Relaxed surfaces of InSe (P63/mmc)

Miller indices refer to the conventional cell with roughly a = 4.0 Å, c = 17.4 Å. A slab's termination, or an adsorbate's site, needn't be the most stable one. Unless it was free, the lattice is the bulk crystal's, which may come from another functional.

A (0001) slab (4 In and 4 Se atoms), relaxed in r2SCAN+rVV10:
8
Lattice="4.0166 0 0 -2.0083 3.4785 0 0 0 28.1292" pbc="T T F"
Se 0 2.319 7.167
In 2.008 1.16 8.437
In 2.008 1.16 11.222
Se 0 2.319 12.491
Se 2.008 1.16 15.638
In 0 2.319 16.907
In 0 2.319 19.693
Se 2.008 1.16 20.962
